Relaxed point defects in SiGa2S2 (P-3m1)

Each is one defect in a periodic cell, named by the atoms that it adds and removes. Nearby atoms may have rearranged, and its site needn't be the most stable one. Unless it was free, the lattice is the bulk crystal's, which may come from another functional.

One Ga vacancy (Ga27S28Si14, charge +1), loosely relaxed in r2SCAN+rVV10:
69
Lattice="-7.3035 -6.3251 0 1.8259 -9.4876 0 -3.6518 0 18.5337" pbc="T T T"
Si -5.473 -13.701 0.459
Si -3.647 -10.538 0.466
Si 0.006 -10.536 0.463
Si -5.473 -7.376 0.464
Si -1.82 -7.376 0.467
Si -3.647 -4.213 0.47
Si 0.006 -4.211 0.46
Ga -5.475 -13.715 2.86
Ga -3.656 -10.544 2.867
Ga 0.008 -10.54 2.865
Ga -5.486 -7.377 2.865
Ga -1.82 -7.386 2.868
Ga -3.655 -4.22 2.871
Ga 0.002 -4.21 2.862
S -5.483 -11.597 3.894
S -1.82 -11.584 3.891
S -7.301 -8.428 3.908
S -3.659 -8.425 3.892
S 0.006 -8.429 3.902
S -5.48 -5.268 3.903
S -1.82 -5.266 3.889
S -3.677 -10.538 6.962
S -1.828 -7.397 7.024
S -3.656 -4.21 6.976
S -7.304 -10.541 7.118
S -5.66 -7.254 7.548
S -1.653 -0.955 7.518
S -5.477 -13.92 7.559
Ga -5.451 -9.486 8.044
Ga -7.334 -12.668 8.066
Ga -3.617 -12.619 8.061
Ga -1.872 -9.522 8.07
Ga -3.601 -6.302 8.083
Ga -1.896 -3.183 8.096
Ga -7.307 -6.321 9.293
Ga -7.353 -12.655 10.521
Ga -5.442 -9.466 10.507
Ga -1.873 -9.514 10.473
Ga -3.599 -6.276 10.485
Ga -1.857 -3.198 10.51
Ga -5.412 -3.143 10.475
S -7.124 -14.89 11.026
S -7.295 -8.225 11.021
S -5.651 -5.37 11.052
S -5.491 -11.599 11.436
S -3.641 -8.405 11.529
S -1.807 -5.269 11.626
S -3.649 -2.115 11.584
S -7.298 -10.534 14.67
S -3.656 -10.543 14.672
S -9.127 -7.379 14.662
S -5.478 -7.377 14.656
S -1.821 -7.387 14.67
S -7.305 -4.218 14.655
S -3.656 -4.226 14.672
Ga -9.125 -11.592 15.693
Ga -5.478 -11.597 15.698
Ga -7.3 -8.417 15.696
Ga -3.657 -8.425 15.693
Ga -9.121 -5.268 15.697
Ga -5.486 -5.269 15.697
Ga -3.649 -2.102 15.691
Si -9.132 -11.595 18.096
Si -5.482 -11.597 18.101
Si -7.307 -8.433 18.1
Si -3.657 -8.433 18.095
Si -9.13 -5.271 18.099
Si -5.484 -5.271 18.1
Si -3.655 -2.107 18.094

One Ga vacancy (Ga27S28Si14, charge -1), loosely relaxed in r2SCAN+rVV10:
69
Lattice="-7.3035 -6.3251 0 1.8259 -9.4876 0 -3.6518 0 18.5337" pbc="T T T"
Si -5.481 -13.71 0.445
Si 0 -10.545 0.443
Si -5.481 -7.384 0.45
Si 0.001 -4.218 0.449
Si -3.654 -10.548 0.453
Si -1.824 -7.386 0.455
Si -3.654 -4.219 0.457
Ga -5.478 -13.716 2.847
Ga 0.007 -10.544 2.844
Ga -5.485 -7.378 2.849
Ga -3.654 -10.546 2.857
Ga -1.82 -7.388 2.856
Ga -3.656 -4.221 2.858
Ga 0 -4.214 2.852
S -5.483 -11.601 3.879
S -1.817 -11.588 3.879
S -7.303 -8.426 3.89
S -3.661 -8.425 3.878
S 0.005 -8.436 3.89
S -5.482 -5.27 3.891
S -1.824 -5.269 3.876
S -3.657 -10.53 6.875
S -7.293 -10.52 6.996
S -1.825 -7.388 6.999
S -3.665 -4.212 6.996
S -5.499 -13.877 7.527
S -5.637 -7.272 7.54
S -1.662 -0.964 7.551
Ga -7.346 -12.593 8.095
Ga -3.64 -12.577 8.063
Ga -5.427 -9.529 8.071
Ga -1.902 -9.514 8.069
Ga -3.589 -6.319 8.099
Ga -1.853 -3.226 8.104
Ga -7.307 -6.319 9.292
Ga -7.359 -12.599 10.5
Ga -5.431 -9.541 10.478
Ga -1.892 -9.487 10.474
Ga -3.574 -6.289 10.505
Ga -1.832 -3.231 10.515
Ga -5.446 -3.091 10.474
S -7.143 -14.86 11.028
S -7.276 -8.256 11.045
S -5.639 -5.352 11.028
S -5.492 -11.618 11.574
S -3.653 -8.414 11.575
S -3.632 -2.107 11.578
S -1.821 -5.276 11.707
S -7.301 -10.531 14.679
S -3.655 -10.545 14.68
S -9.122 -7.38 14.668
S -5.481 -7.372 14.666
S -1.818 -7.388 14.677
S -7.306 -4.226 14.67
S -3.663 -4.226 14.679
Ga -9.129 -11.592 15.698
Ga -5.481 -11.598 15.702
Ga -7.299 -8.419 15.713
Ga -3.657 -8.425 15.697
Ga -9.124 -5.272 15.712
Ga -5.487 -5.268 15.717
Ga -3.648 -2.103 15.696
Si -9.128 -11.592 18.103
Si -5.478 -11.593 18.106
Si -7.302 -8.429 18.114
Si -3.652 -8.429 18.099
Si -9.126 -5.267 18.11
Si -5.478 -5.268 18.117
Si -3.649 -2.104 18.099

One Si vacancy (Ga28S28Si13, charge +2), loosely relaxed in r2SCAN+rVV10:
69
Lattice="-7.3035 -6.3251 0 1.8259 -9.4876 0 -3.6518 0 18.5337" pbc="T T T"
Si -3.799 -10.636 0.434
Si 0.158 -10.395 0.427
Si -1.77 -7.424 0.449
Si -5.541 -7.121 0.417
Si -3.67 -4.076 0.448
Si 0.117 -4.442 0.451
Ga -3.655 -10.561 2.834
Ga 0.058 -10.491 2.825
Ga -5.51 -7.333 2.812
Ga -1.819 -7.342 2.847
Ga 0.007 -4.283 2.853
Ga -3.659 -4.135 2.851
S -1.793 -11.521 3.848
S -7.295 -8.443 3.816
S -3.673 -8.41 3.786
S -1.846 -5.244 3.864
S -0.107 -8.465 4.014
S -5.354 -5.292 3.997
S -5.46 -11.438 4.055
Ga -5.47 -13.685 4.456
S -5.473 -13.698 6.893
S -7.308 -10.531 6.947
S -5.483 -7.396 6.933
S -1.85 -7.353 6.945
S -3.626 -10.527 6.954
S -3.639 -4.207 6.954
S -1.831 -1.049 6.951
Ga -7.366 -12.617 7.985
Ga -3.588 -12.611 7.997
Ga -5.468 -9.501 7.996
Ga -1.813 -9.461 8.005
Ga -7.297 -6.399 7.989
Ga -3.683 -6.325 7.998
Ga -1.822 -3.157 8.003
Ga -7.288 -12.652 10.431
Ga -5.471 -9.487 10.427
Ga -1.817 -9.49 10.438
Ga -7.285 -6.318 10.438
Ga -3.65 -6.319 10.43
Ga -5.491 -3.16 10.446
Ga -1.822 -3.154 10.43
S -1.812 -5.27 11.45
S -7.28 -14.761 11.454
S -5.485 -11.6 11.473
S -7.297 -8.437 11.461
S -3.649 -8.436 11.456
S -5.475 -5.266 11.473
S -3.656 -2.121 11.467
S -1.838 -7.424 14.457
S -7.342 -10.577 14.714
S -3.625 -10.579 14.69
S -9.139 -7.387 14.709
S -5.496 -7.414 14.684
S -3.635 -4.279 14.722
S -7.307 -4.21 14.677
Ga -7.365 -14.712 15.609
Ga -3.6 -8.427 15.598
Ga -9.133 -11.751 15.667
Ga -5.477 -11.584 15.695
Ga -7.32 -8.453 15.718
Ga -5.502 -5.293 15.7
Ga -3.636 -2.153 15.726
Si -7.492 -14.403 18.03
Si -3.468 -8.223 18.02
Si -9.116 -12.335 18.053
Si -5.456 -11.427 18.091
Si -7.399 -8.431 18.12
Si -5.552 -5.293 18.104
Si -3.561 -2.225 18.127

One Si vacancy (Ga28S28Si13, charge -2), relaxed in r2SCAN+rVV10:
69
Lattice="-7.3035 -6.3251 0 1.8259 -9.4876 0 -3.6518 0 18.5337" pbc="T T T"
Si 0.921 -7.903 0.014
Si -3.746 -10.662 0.378
Si 0.178 -10.264 0.413
Si -1.475 -7.443 0.427
Si -5.33 -7.342 0.358
Si -3.838 -4.165 0.397
Si -0.062 -4.228 0.39
Ga -5.651 -13.826 2.512
Ga -3.701 -10.594 2.774
Ga 0.008 -10.532 2.802
Ga -5.468 -7.376 2.755
Ga -1.813 -7.424 2.812
Ga -3.729 -4.236 2.79
Ga -0.028 -4.235 2.785
S -5.527 -11.669 3.764
S -1.845 -11.606 3.823
S -3.678 -8.471 3.817
S -7.28 -8.444 3.834
S -5.569 -5.273 3.784
S -1.884 -5.269 3.833
S -0.061 -8.476 3.959
S -5.478 -13.697 7.011
S -7.305 -10.544 7.011
S -3.658 -10.541 7.011
S -5.481 -7.374 7.008
S -1.834 -7.374 7.017
S -3.655 -4.214 7.01
S -1.828 -1.054 7.016
Ga -5.482 -9.487 8.048
Ga -1.83 -9.493 8.046
Ga -7.305 -6.324 8.047
Ga -7.305 -12.656 8.05
Ga -3.655 -12.654 8.051
Ga -3.659 -6.326 8.052
Ga -1.828 -3.167 8.05
Ga -7.301 -12.647 10.486
Ga -5.47 -9.487 10.483
Ga -1.821 -9.486 10.482
Ga -7.297 -6.326 10.48
Ga -3.648 -6.324 10.486
Ga -5.475 -3.16 10.486
Ga -1.823 -3.155 10.484
S -7.295 -14.764 11.515
S -5.476 -11.599 11.526
S -7.294 -8.44 11.521
S -3.647 -8.439 11.519
S -5.475 -5.275 11.521
S -1.823 -5.266 11.52
S -3.651 -2.111 11.524
S -1.772 -7.337 14.567
S -7.286 -10.529 14.707
S -9.076 -7.384 14.704
S -5.387 -7.372 14.741
S -7.287 -4.183 14.715
S -3.668 -4.212 14.696
S -3.608 -10.472 14.757
Ga -7.328 -14.712 15.718
Ga -9.135 -11.612 15.729
Ga -7.222 -8.41 15.738
Ga -3.634 -2.093 15.741
Ga -5.432 -11.546 15.75
Ga -5.488 -5.272 15.77
Ga -3.482 -8.319 16.03
Si -9.305 -11.871 18.119
Si -5.38 -11.474 18.147
Si -7.11 -8.483 18.131
Si -9.472 -5.206 18.104
Si -3.588 -2.094 18.136
Si -5.62 -5.309 18.169

One Si vacancy (Ga28S28Si13, charge +1, atomic moments summing to 0.4 μB), loosely relaxed in r2SCAN+rVV10:
69
Lattice="-7.3035 -6.3251 0 1.8259 -9.4876 0 -3.6518 0 18.5337" pbc="T T T"
Si -3.818 -10.726 0.423
Si 0.144 -10.319 0.402
Si -1.818 -7.441 0.423
Si -5.511 -7.155 0.377
Si 0.101 -4.399 0.397
Si -3.666 -4.079 0.406
Ga -3.644 -10.562 2.804
Ga 0.055 -10.498 2.791
Ga -5.513 -7.359 2.769
Ga -1.841 -7.335 2.811
Ga -0.019 -4.266 2.787
Ga -3.659 -4.13 2.798
S -1.791 -11.528 3.845
S -7.301 -8.44 3.813
S -3.677 -8.417 3.791
S -1.856 -5.237 3.847
S -5.477 -11.443 4.02
S -0.106 -8.453 3.994
S -5.376 -5.287 3.956
Ga -5.476 -13.675 4.375
S -5.477 -13.696 6.885
S -7.311 -10.521 6.949
S -3.627 -10.52 6.945
S -5.47 -7.393 6.937
S -1.846 -7.365 6.95
S -1.825 -1.052 6.947
S -3.646 -4.201 6.952
Ga -7.358 -12.617 7.979
Ga -3.604 -12.61 7.985
Ga -5.466 -9.5 7.992
Ga -1.811 -9.475 8.002
Ga -7.293 -6.389 7.981
Ga -3.67 -6.319 7.996
Ga -1.828 -3.156 8.002
Ga -7.267 -12.665 10.424
Ga -5.469 -9.478 10.423
Ga -1.824 -9.479 10.435
Ga -7.286 -6.293 10.427
Ga -3.654 -6.328 10.426
Ga -5.495 -3.176 10.434
Ga -1.817 -3.161 10.427
S -7.296 -8.416 11.443
S -1.803 -5.289 11.428
S -3.661 -2.121 11.444
S -7.288 -14.766 11.464
S -5.473 -11.593 11.465
S -3.652 -8.436 11.468
S -5.468 -5.274 11.479
S -1.819 -7.436 14.514
S -3.629 -10.558 14.72
S -9.123 -7.408 14.7
S -5.497 -7.418 14.712
S -7.28 -4.204 14.68
S -7.349 -10.597 14.75
S -3.627 -4.277 14.762
Ga -9.141 -5.252 15.649
Ga -5.473 -11.584 15.734
Ga -3.598 -8.411 15.674
Ga -5.498 -5.294 15.739
Ga -9.138 -11.764 15.752
Ga -7.322 -8.468 15.753
Ga -3.631 -2.136 15.753
Si -9.276 -4.957 18.038
Si -9.165 -12.369 18.13
Si -5.429 -11.405 18.123
Si -3.441 -8.102 18.078
Si -5.548 -5.286 18.136
Si -7.401 -8.501 18.153
Si -3.599 -2.177 18.152

One Si vacancy (Ga28S28Si13, charge -1, atomic moments summing to 0.6 μB), relaxed in r2SCAN+rVV10:
69
Lattice="-7.3035 -6.3251 0 1.8259 -9.4876 0 -3.6518 0 18.5337" pbc="T T T"
Si 0.919 -7.905 0.006
Si -3.746 -10.667 0.382
Si 0.182 -10.277 0.414
Si -5.328 -7.356 0.374
Si -1.504 -7.437 0.389
Si -3.826 -4.152 0.412
Si -0.072 -4.225 0.394
Ga -5.625 -13.85 2.524
Ga -3.674 -10.606 2.769
Ga -5.456 -7.423 2.762
Ga -1.807 -7.442 2.79
Ga -0.037 -4.256 2.778
Ga -3.712 -4.245 2.793
Ga -1.806 -1.095 2.794
S -5.521 -11.725 3.698
S -5.585 -5.29 3.734
S -1.831 -11.622 3.829
S -7.269 -8.479 3.835
S -3.651 -8.49 3.814
S -1.884 -5.303 3.818
S -0.022 -8.483 3.888
S -5.478 -13.698 7.009
S -7.307 -10.543 7.01
S -3.661 -10.543 7.01
S -5.481 -7.374 7.008
S -1.832 -7.375 7.016
S -3.655 -4.217 7.009
S -1.828 -1.053 7.015
Ga -5.483 -9.487 8.048
Ga -1.832 -9.493 8.047
Ga -7.306 -6.323 8.048
Ga -1.83 -3.167 8.049
Ga -7.304 -12.654 8.05
Ga -3.656 -12.656 8.051
Ga -3.659 -6.328 8.052
Ga -7.301 -12.646 10.485
Ga -5.472 -9.485 10.483
Ga -1.824 -9.487 10.482
Ga -7.301 -6.323 10.481
Ga -3.649 -6.326 10.486
Ga -5.477 -3.159 10.486
Ga -1.822 -3.156 10.485
S -7.3 -14.761 11.517
S -5.477 -11.596 11.528
S -7.296 -8.437 11.523
S -3.648 -8.439 11.522
S -5.476 -5.275 11.521
S -1.824 -5.269 11.522
S -3.652 -2.112 11.525
S -1.808 -7.333 14.64
S -7.294 -10.519 14.703
S -9.072 -7.35 14.714
S -7.308 -4.163 14.715
S -3.68 -4.174 14.697
S -3.609 -10.409 14.828
S -5.371 -7.357 14.79
Ga -7.324 -14.697 15.738
Ga -9.145 -11.561 15.736
Ga -7.24 -8.407 15.735
Ga -5.449 -11.534 15.76
Ga -5.498 -5.225 15.765
Ga -3.618 -2.068 15.75
Ga -3.51 -8.286 16.009
Si -9.312 -11.858 18.117
Si -5.384 -11.47 18.147
Si -7.126 -8.499 18.117
Si -9.446 -5.214 18.138
Si -3.581 -2.098 18.134
Si -5.625 -5.294 18.153

One S vacancy (Ga28S27Si14, charge +2), relaxed in r2SCAN+rVV10:
69
Lattice="-7.3035 -6.3251 0 1.8259 -9.4876 0 -3.6518 0 18.5337" pbc="T T T"
Si -5.501 -13.694 0.439
Si -3.669 -10.518 0.437
Si 0.021 -10.529 0.432
Si -5.484 -7.406 0.442
Si -1.821 -7.407 0.436
Si -3.648 -4.218 0.436
Si 0.029 -4.215 0.44
Ga -3.65 -10.535 2.849
Ga 0.006 -10.532 2.849
Ga -5.483 -13.7 2.851
Ga -5.476 -7.383 2.852
Ga -1.822 -7.388 2.85
Ga -3.646 -4.215 2.853
Ga 0.005 -4.219 2.851
S -1.819 -11.586 3.846
S -5.476 -5.261 3.844
S -1.824 -5.269 3.849
S -5.473 -11.586 3.857
S -7.303 -8.428 3.853
S -3.651 -8.424 3.861
S 0.004 -8.425 3.865
S -5.479 -13.702 6.997
S -7.308 -10.545 7.002
S -3.654 -10.542 7.017
S -5.483 -7.383 7.007
S -1.835 -7.374 7.011
S -3.648 -4.218 7
S -1.829 -1.052 7.005
Ga -7.306 -12.656 8.038
Ga -3.652 -12.662 8.037
Ga -5.487 -9.496 8.045
Ga -1.825 -9.49 8.044
Ga -7.306 -6.327 8.037
Ga -3.662 -6.328 8.045
Ga -1.828 -3.166 8.042
Ga -7.304 -12.65 10.47
Ga -5.475 -9.498 10.481
Ga -1.82 -9.488 10.479
Ga -7.297 -6.325 10.469
Ga -3.657 -6.324 10.48
Ga -5.479 -3.16 10.47
Ga -1.824 -3.161 10.475
S -7.29 -14.761 11.518
S -5.482 -11.615 11.53
S -7.299 -8.44 11.52
S -3.65 -8.441 11.519
S -5.484 -5.267 11.524
S -1.825 -5.274 11.52
S -3.653 -2.118 11.522
S -3.658 -10.566 14.594
S -7.297 -10.497 14.6
S -9.173 -7.362 14.606
S -5.474 -7.361 14.595
S -1.798 -7.38 14.599
S -3.614 -4.238 14.607
Ga -3.645 -8.432 15.641
Ga -9.067 -11.591 15.684
Ga -7.333 -8.362 15.679
Ga -3.683 -2.149 15.688
Ga -7.623 -14.936 15.821
Ga -5.489 -11.205 15.809
Ga -5.139 -5.446 15.811
Si -9.111 -11.592 18.077
Si -7.304 -8.41 18.074
Si -3.647 -8.428 18.057
Si -3.655 -2.113 18.082
Si -5.478 -11.583 18.157
Si -9.131 -5.268 18.168
Si -5.465 -5.268 18.159

One S vacancy (Ga28S27Si14, charge -2), loosely relaxed in r2SCAN+rVV10:
69
Lattice="-7.3035 -6.3251 0 1.8259 -9.4876 0 -3.6518 0 18.5337" pbc="T T T"
Si -5.402 -13.695 0.322
Si -5.45 -7.312 0.319
Si -3.655 -10.527 0.402
Si 0.004 -10.527 0.384
Si -1.798 -7.351 0.375
Si 0.004 -4.211 0.395
Si -3.605 -4.158 0.453
Ga -5.424 -13.683 2.726
Ga -5.451 -7.336 2.723
Ga -3.65 -10.527 2.786
Ga 0.027 -10.522 2.773
Ga -1.805 -7.362 2.765
Ga -3.611 -4.174 2.821
Ga 0.021 -4.201 2.784
S -5.466 -11.589 3.847
S -7.26 -8.398 3.828
S -3.647 -8.398 3.824
S 0.046 -8.393 3.808
S -5.454 -5.245 3.841
S -1.803 -11.537 3.872
S -1.793 -5.254 3.866
S -5.484 -13.694 7.065
S -7.308 -10.54 7.075
S -3.654 -10.538 7.083
S -5.488 -7.381 7.072
S -1.839 -7.372 7.078
S -3.655 -4.217 7.071
S -1.834 -1.053 7.071
Ga -7.311 -12.653 8.114
Ga -3.658 -12.657 8.114
Ga -5.483 -9.492 8.123
Ga -1.826 -9.488 8.12
Ga -7.312 -6.323 8.104
Ga -3.67 -6.329 8.118
Ga -1.832 -3.166 8.117
Ga -7.315 -12.651 10.542
Ga -7.303 -6.331 10.53
Ga -3.656 -6.335 10.549
Ga -5.484 -3.156 10.545
Ga -1.833 -3.158 10.549
Ga -5.479 -9.488 10.555
Ga -1.824 -9.496 10.552
S -7.292 -14.765 11.568
S -5.493 -11.61 11.582
S -7.307 -8.44 11.571
S -3.647 -8.448 11.581
S -5.49 -5.276 11.567
S -1.839 -5.274 11.571
S -3.66 -2.119 11.585
S -7.486 -10.511 14.61
S -5.422 -7.549 14.65
S -3.771 -10.696 14.705
S -1.679 -7.462 14.711
S -9.154 -7.333 14.717
S -3.88 -4.304 14.686
Ga -5.789 -11.854 15.621
Ga -9.267 -11.658 15.616
Ga -7.363 -8.451 15.639
Ga -5.883 -5.422 15.612
Ga -8.417 -4.844 15.604
Ga -3.682 -2.156 15.646
Ga -3.579 -8.555 15.651
Si -9.131 -11.563 18.033
Si -5.483 -11.541 18.047
Si -9.01 -5.19 17.969
Si -5.473 -5.234 18.041
Si -7.275 -8.42 18.051
Si -3.61 -8.412 18.055
Si -3.634 -2.09 18.056

One S vacancy (Ga28S27Si14, charge -1, atomic moments summing to 0.5 μB), relaxed in r2SCAN+rVV10:
69
Lattice="-7.3035 -6.3251 0 1.8259 -9.4876 0 -3.6518 0 18.5337" pbc="T T T"
Si -5.43 -13.704 0.358
Si -3.659 -10.544 0.389
Si -0.005 -10.54 0.379
Si -1.809 -7.365 0.374
Si -5.453 -7.34 0.359
Si -0.004 -4.208 0.386
Si -3.638 -4.191 0.493
Ga -5.447 -13.698 2.762
Ga -3.646 -10.538 2.785
Ga 0.004 -10.543 2.776
Ga -5.463 -7.355 2.759
Ga -1.813 -7.37 2.773
Ga 0.005 -4.214 2.783
Ga -3.635 -4.201 2.86
S -5.47 -11.588 3.832
S -7.285 -8.416 3.819
S -3.648 -8.413 3.821
S 0.021 -8.418 3.808
S -1.818 -11.559 3.871
S -5.476 -5.263 3.862
S -1.802 -5.27 3.865
S -5.484 -13.699 7.052
S -7.307 -10.537 7.056
S -3.66 -10.539 7.06
S -5.484 -7.387 7.05
S -1.837 -7.379 7.062
S -3.653 -4.221 7.064
S -1.836 -1.047 7.052
Ga -7.312 -12.651 8.094
Ga -3.659 -12.655 8.095
Ga -5.483 -9.494 8.108
Ga -1.834 -9.494 8.104
Ga -7.307 -6.33 8.085
Ga -3.668 -6.337 8.104
Ga -1.829 -3.16 8.098
Ga -7.315 -12.652 10.528
Ga -5.479 -9.494 10.545
Ga -1.822 -9.486 10.54
Ga -7.304 -6.326 10.517
Ga -3.656 -6.326 10.54
Ga -5.481 -3.165 10.531
Ga -1.829 -3.162 10.533
S -7.291 -14.761 11.565
S -5.488 -11.619 11.572
S -7.306 -8.437 11.559
S -3.651 -8.441 11.57
S -5.492 -5.278 11.567
S -1.833 -5.275 11.568
S -3.656 -2.115 11.565
S -7.413 -10.524 14.627
S -3.724 -10.634 14.682
S -5.42 -7.438 14.662
S -1.668 -7.43 14.697
S -9.103 -7.297 14.697
S -3.82 -4.237 14.685
Ga -5.669 -11.818 15.629
Ga -9.225 -11.622 15.63
Ga -7.309 -8.435 15.646
Ga -5.799 -5.303 15.647
Ga -8.606 -5.001 15.626
Ga -3.579 -8.502 15.66
Ga -3.655 -2.094 15.66
Si -9.142 -11.58 18.038
Si -9.047 -5.218 18.019
Si -5.485 -11.596 18.062
Si -7.285 -8.43 18.052
Si -3.621 -8.42 18.058
Si -5.502 -5.235 18.071
Si -3.632 -2.084 18.06

One interstitial Ga atom (Ga29S28Si14, charge +1), relaxed in r2SCAN+rVV10:
71
Lattice="-7.3035 -6.3251 0 1.8259 -9.4876 0 -3.6518 0 18.5337" pbc="T T T"
Si -5.469 -13.705 0.304
Si -0.004 -10.55 0.306
Si -5.468 -7.394 0.312
Si -1.844 -7.378 0.33
Si -3.634 -4.212 0.332
Si 0.005 -4.241 0.328
Si -3.645 -10.549 0.367
Ga -5.451 -13.665 2.676
Ga -0.018 -10.566 2.679
Ga -5.429 -7.41 2.686
Ga -1.89 -7.343 2.714
Ga 0.02 -4.3 2.716
Ga -3.576 -4.178 2.717
Ga -3.635 -10.546 2.764
S -7.285 -8.466 3.716
S -0.008 -8.408 3.691
S -5.435 -5.259 3.706
S -5.461 -11.612 3.803
S -1.797 -11.579 3.804
S -3.654 -8.431 3.809
S -1.818 -5.267 3.803
Ga -7.318 -6.329 5.368
S -7.313 -10.553 7.082
S -3.659 -10.534 7.107
S -1.857 -7.36 7.084
S -3.646 -4.205 7.074
S -5.485 -13.709 7.223
S -5.517 -7.361 7.236
S -1.824 -1.032 7.234
Ga -7.361 -12.639 8.174
Ga -3.606 -12.633 8.172
Ga -5.503 -9.545 8.179
Ga -1.881 -9.442 8.18
Ga -3.631 -6.283 8.178
Ga -1.826 -3.212 8.17
Ga -7.322 -6.315 8.375
Ga -7.321 -12.645 10.607
Ga -5.486 -9.501 10.603
Ga -1.845 -9.481 10.604
Ga -3.642 -6.315 10.608
Ga -5.481 -3.153 10.599
Ga -1.829 -3.164 10.6
Ga -7.309 -6.324 10.76
S -5.485 -11.611 11.625
S -3.673 -8.434 11.618
S -1.827 -5.265 11.644
S -3.653 -2.109 11.614
S -7.343 -14.749 11.658
S -7.307 -8.472 11.658
S -5.452 -5.253 11.655
S -7.296 -10.552 14.58
S -3.647 -10.545 14.603
S -9.125 -7.392 14.612
S -5.471 -7.387 14.592
S -1.821 -7.39 14.608
S -7.296 -4.227 14.593
S -3.638 -4.227 14.593
Ga -9.115 -11.595 15.615
Ga -5.478 -11.598 15.611
Ga -7.292 -8.446 15.613
Ga -3.651 -8.43 15.625
Ga -9.117 -5.273 15.624
Ga -5.468 -5.272 15.609
Ga -3.653 -2.117 15.623
Si -9.109 -11.583 18.001
Si -5.486 -11.591 17.997
Si -7.296 -8.451 17.998
Si -3.658 -8.423 18.015
Si -9.109 -5.27 18.013
Si -5.473 -5.27 17.993
Si -3.647 -2.118 18.013

One interstitial Ga atom (Ga29S28Si14, charge +3), relaxed in r2SCAN+rVV10:
71
Lattice="-7.3035 -6.3251 0 1.8259 -9.4876 0 -3.6518 0 18.5337" pbc="T T T"
Si -5.478 -13.703 0.316
Si -0.009 -10.548 0.308
Si -5.472 -7.398 0.302
Si -3.657 -10.556 0.401
Si -1.813 -7.393 0.41
Si -3.668 -4.234 0.398
Si 0.01 -4.219 0.413
Ga -5.485 -13.657 2.683
Ga -0.06 -10.578 2.674
Ga -5.448 -7.431 2.669
Ga -3.662 -10.558 2.797
Ga -1.911 -7.367 2.824
Ga 0.01 -4.31 2.829
Ga -3.607 -4.19 2.822
S 0.054 -8.477 3.775
S -7.315 -8.37 3.766
S -5.559 -5.33 3.773
S -5.465 -11.637 3.876
S -1.815 -11.577 3.855
S -3.707 -8.441 3.86
S -1.838 -5.279 3.895
Ga -7.318 -6.329 5.419
S -7.285 -10.568 6.981
S -3.647 -10.534 7.035
S -1.868 -7.348 7.018
S -3.616 -4.182 7.017
S -5.467 -13.806 7.128
S -5.595 -7.315 7.143
S -1.724 -0.97 7.138
Ga -7.348 -12.655 8.08
Ga -3.589 -12.634 8.094
Ga -5.505 -9.548 8.093
Ga -1.868 -9.428 8.093
Ga -3.65 -6.263 8.092
Ga -1.765 -3.198 8.077
Ga -7.306 -6.309 8.433
Ga -7.288 -12.651 10.532
Ga -5.477 -9.479 10.542
Ga -1.81 -9.473 10.541
Ga -3.662 -6.318 10.541
Ga -5.482 -3.16 10.54
Ga -1.808 -3.134 10.528
Ga -7.299 -6.318 10.815
S -5.474 -11.6 11.55
S -3.653 -8.431 11.539
S -1.818 -5.259 11.514
S -3.642 -2.102 11.528
S -7.346 -14.725 11.638
S -7.296 -8.488 11.638
S -5.426 -5.235 11.634
S -7.29 -10.549 14.62
S -3.647 -10.55 14.633
S -9.109 -7.394 14.647
S -5.464 -7.365 14.627
S -1.819 -7.377 14.623
S -7.282 -4.229 14.632
S -3.649 -4.232 14.622
Ga -9.12 -11.584 15.639
Ga -5.475 -11.603 15.642
Ga -7.266 -8.441 15.646
Ga -3.644 -8.425 15.628
Ga -9.119 -5.261 15.63
Ga -3.644 -2.123 15.629
Ga -5.463 -5.263 15.673
Si -9.129 -11.576 18.036
Si -5.499 -11.614 18.05
Si -3.661 -8.424 18.025
Si -9.123 -5.271 18.03
Si -3.659 -2.131 18.032
Si -7.274 -8.451 18.053
Si -5.476 -5.269 18.099

One interstitial Ga atom (Ga29S28Si14, charge -1), loosely relaxed in r2SCAN+rVV10:
71
Lattice="-7.3035 -6.3251 0 1.8259 -9.4876 0 -3.6518 0 18.5337" pbc="T T T"
Si -5.449 -13.826 0.316
Si 0.056 -10.666 0.345
Si -5.434 -7.559 0.295
Si -3.571 -4.345 0.295
Si -3.598 -10.686 0.375
Si -1.784 -7.518 0.377
Si 0.036 -4.35 0.36
Ga -5.448 -13.819 2.689
Ga -5.395 -7.64 2.663
Ga -3.491 -4.331 2.66
Ga -1.722 -1.187 2.739
Ga -3.567 -10.703 2.778
Ga -1.76 -7.522 2.778
Ga 0.059 -4.341 2.755
S -5.368 -5.455 3.491
S -5.417 -11.737 3.786
S -1.709 -11.743 3.773
S -7.223 -8.566 3.79
S -3.584 -8.592 3.801
S 0.087 -8.557 3.789
S -1.757 -5.405 3.801
Ga -5.36 -3.98 5.735
S -5.688 -6.439 6.554
S -3.635 -10.518 7.089
S -1.875 -0.805 7.063
S -7.305 -10.202 7.174
S -1.998 -7.199 7.197
S -5.657 -13.317 7.396
S -3.668 -4.054 7.65
Ga -1.885 -9.341 8.127
Ga -7.349 -6.074 8.064
Ga -5.287 -9.291 8.245
Ga -4.162 -7.024 8.167
Ga -1.81 -2.826 8.213
Ga -7.55 -12.255 8.252
Ga -3.714 -12.366 8.453
Ga -7.313 -6.28 10.505
Ga -3.805 -6.293 10.468
Ga -1.933 -9.412 10.565
Ga -1.86 -3.003 10.621
Ga -7.419 -12.504 10.651
Ga -5.511 -9.569 10.664
Ga -5.607 -3.034 10.826
S -7.35 -14.701 11.501
S -5.564 -5.222 11.636
S -2.012 -5.168 11.572
S -3.685 -8.39 11.678
S -7.306 -8.336 11.655
S -3.695 -1.998 11.704
S -5.638 -11.601 11.886
S -3.63 -10.653 14.602
S -7.293 -10.647 14.609
S -9.099 -7.488 14.632
S -5.44 -7.496 14.585
S -1.786 -7.488 14.618
S -7.281 -4.34 14.637
S -3.624 -4.34 14.588
Ga -9.106 -11.694 15.63
Ga -5.458 -11.694 15.62
Ga -7.258 -8.539 15.623
Ga -3.624 -8.538 15.614
Ga -5.437 -5.395 15.615
Ga -3.636 -2.232 15.608
Ga -9.106 -5.381 15.664
Si -9.083 -11.7 18.018
Si -5.424 -11.705 18.006
Si -7.234 -8.578 18.008
Si -3.619 -8.555 18.003
Si -5.408 -5.421 17.997
Si -3.624 -2.25 17.987
Si -9.08 -5.405 18.05
